Relaxed surfaces of BaIr2As2 (I4/mmm)

Miller indices refer to the conventional cell with roughly a = 4.1 Å, c = 13.1 Å. A slab's termination, or an adsorbate's site, needn't be the most stable one. Unless it was free, the lattice is the bulk crystal's, which may come from another functional.

A (001) slab (8 As, 4 Ba and 8 Ir atoms), relaxed in r2SCAN:
20
Lattice="5.756 0 0 0 5.756 0 0 0 28.7813" pbc="T T F"
Ba 0 0 8.372
As 2.878 0 9.744
As 0 2.878 9.744
Ir 1.464 1.464 11.137
Ir 4.292 1.464 11.137
Ir 1.464 4.292 11.137
Ir 4.292 4.292 11.137
As 0 0 12.43
As 2.878 2.878 12.619
Ba 2.878 0 14.391
Ba 0 2.878 14.391
As 0 0 16.162
As 2.878 2.878 16.351
Ir 1.414 1.414 17.645
Ir 4.342 1.414 17.645
Ir 1.414 4.342 17.645
Ir 4.342 4.342 17.645
As 2.878 0 19.037
As 0 2.878 19.037
Ba 2.878 2.878 20.41

A (001) slab (4 As, 2 Ba and 4 Ir atoms), relaxed in r2SCAN with the first 4 atoms held:
10
Lattice="4.0701 0 0 0 4.0701 0 0 0 26.9163" pbc="T T F"
Ba 0 0 12.526
As 2.035 2.035 14.391
Ir 2.035 0 15.771
Ir 0 2.035 15.771
As 0 0 7.843
Ir 2.035 0 9.23
Ir 0 2.035 9.23
As 2.035 2.035 10.568
As 0 0 17.17
Ba 2.035 2.035 18.688

A (105) slab (24 As, 12 Ba and 24 Ir atoms), relaxed in r2SCAN:
60
Lattice="8.1402 0 0 -2.035 12.0691 0 0 0 28.9331" pbc="T T F"
Ba 0.003 0.614 8.183
As 6.042 2.944 8.547
As 2.092 2.952 8.541
As -0.004 6.611 8.905
Ir 1.928 5.316 9.037
Ir 6.205 5.313 9.035
As 4.065 6.171 9.432
Ir -0.003 3.491 9.677
Ir 4.067 3.626 9.778
Ba 2.043 8.786 10.186
Ba 6.091 8.736 10.274
As 0.012 11.381 10.492
As 4.056 11.367 10.472
Ir 2.069 1.746 10.697
Ir 6.066 1.733 10.696
Ir 4.074 0.003 11.717
Ir 6.097 12.057 11.685
As -0.003 2.435 11.813
As 4.068 2.472 11.897
Ba 6.118 5.244 12.273
Ba 2.028 5.259 12.281
As -0.005 7.902 12.719
As 4.075 7.929 12.777
Ir -0.005 10.357 12.776
Ir 4.071 10.386 12.794
Ir 2.024 8.651 13.891
Ir 6.116 8.665 13.932
As 2.025 11.105 13.954
As 6.111 11.112 13.957
Ba 2.017 1.76 14.454
Ba 6.123 1.79 14.479
As -0.006 4.507 14.976
As 4.08 4.514 14.979
Ir -0.011 6.954 15.001
Ir 4.081 6.968 15.042
Ir 2.034 5.233 16.139
Ir 6.11 5.262 16.157
As 2.03 7.69 16.157
As 6.11 7.717 16.215
Ba -0.012 10.375 16.661
Ba 4.077 10.36 16.652
As 4.072 1.078 17.036
As 0.003 1.115 17.12
Ir 4.066 3.547 17.216
Ir 0.008 3.562 17.248
Ir 2.075 1.817 18.238
Ir 6.071 1.804 18.236
As 6.093 4.238 18.441
As 2.049 4.252 18.461
Ba 4.062 6.833 18.747
Ba 0.014 6.883 18.66
Ir 2.039 11.993 19.156
Ir 0.003 0.059 19.256
As 2.04 9.448 19.501
Ir -0.1 10.306 19.898
Ir 4.177 10.303 19.896
As 6.11 9.008 20.028
As 2.099 0.606 20.386
As 6.048 0.598 20.392
Ba -0.003 2.936 20.75
